Relaxed crystal structures

CdP2 (P43212), relaxed in HSEsol:
{"group": "P4_32_12", "cell": {"a": 5.261, "c": 19.696}, "sites": [["Cd", "8b", 0.1291, 0.3462, 0.2015], ["P", "8b", 0.0183, 0.0223, 0.6257], ["P", "8b", 0.1915, 0.7116, 0.4351]]}
